Relaxed surfaces of SnLiCu2 (Pmmn)

Miller indices refer to the conventional cell with roughly a = 5.7 Å, b = 4.3 Å, c = 4.8 Å. A slab's termination, or an adsorbate's site, needn't be the most stable one. Unless it was free, the lattice is the bulk crystal's, which may come from another functional.

A (001) slab (12 Cu, 6 Li and 6 Sn atoms), relaxed in r2SCAN:
24
Lattice="4.3939 0 0 0 5.8191 0 0 0 26.1222" pbc="T T F"
Sn 0 0 6.953
Li 0 2.91 7.025
Cu 2.197 1.248 7.811
Cu 2.197 4.571 7.811
Cu 0 1.425 9.249
Cu 0 4.394 9.249
Sn 2.197 2.91 9.841
Li 2.197 0 9.972
Sn 0 0 11.712
Li 0 2.91 11.695
Cu 2.197 1.456 12.211
Cu 2.197 4.363 12.211
Cu 0 1.454 13.911
Cu 0 4.365 13.911
Li 2.197 0 14.427
Sn 2.197 2.91 14.41
Li 0 2.91 16.15
Sn 0 0 16.281
Cu 2.197 1.484 16.873
Cu 2.197 4.335 16.873
Cu 0 1.661 18.312
Cu 0 4.158 18.312
Li 2.197 0 19.097
Sn 2.197 2.91 19.169

A (101) slab (12 Cu, 6 Li and 6 Sn atoms), relaxed in r2SCAN:
24
Lattice="4.3939 0 0 0 7.3825 0 0 0 24.7227" pbc="T T F"
Li 2.197 0.623 7.093
Cu 0 6.664 8.013
Sn 0 1.846 8.342
Cu 2.197 3.197 8.532
Sn 2.197 5.797 8.971
Cu 0 4.324 9.361
Cu 2.197 1.064 9.909
Li 0 7.056 10.495
Li 2.197 3.64 10.919
Cu 0 2.191 11.025
Cu 2.197 6.236 11.672
Sn 0 4.738 12.181
Sn 2.197 1.356 12.541
Cu 0 7.24 13.051
Cu 2.197 3.903 13.698
Li 0 2.454 13.804
Li 2.197 6.42 14.228
Cu 0 5.03 14.814
Cu 2.197 1.769 15.362
Sn 0 0.297 15.751
Cu 0 2.897 16.191
Sn 2.197 4.248 16.38
Cu 2.197 6.813 16.709
Li 0 5.471 17.63

A (001) slab (12 Cu, 6 Li and 6 Sn atoms), relaxed in r2SCAN:
24
Lattice="4.543 0 0 0 5.8191 0 0 0 25.2648" pbc="T T F"
Li 3.413 2.91 6.648
Sn 3.41 0 6.651
Cu 1.14 1.241 7.413
Cu 1.14 4.578 7.413
Cu 3.4 1.464 8.883
Cu 3.4 4.355 8.883
Sn 1.127 2.91 9.436
Li 1.125 0 9.565
Sn 3.388 0 11.306
Li 3.398 2.91 11.279
Cu 1.116 1.431 11.779
Cu 1.116 4.388 11.779
Cu 3.427 1.478 13.486
Cu 3.427 4.341 13.486
Li 1.145 0 13.986
Sn 1.155 2.91 13.959
Li 3.418 2.91 15.7
Sn 3.416 0 15.829
Cu 1.143 1.445 16.382
Cu 1.143 4.374 16.382
Cu 3.403 1.668 17.852
Cu 3.403 4.151 17.852
Li 1.13 0 18.617
Sn 1.133 2.91 18.614
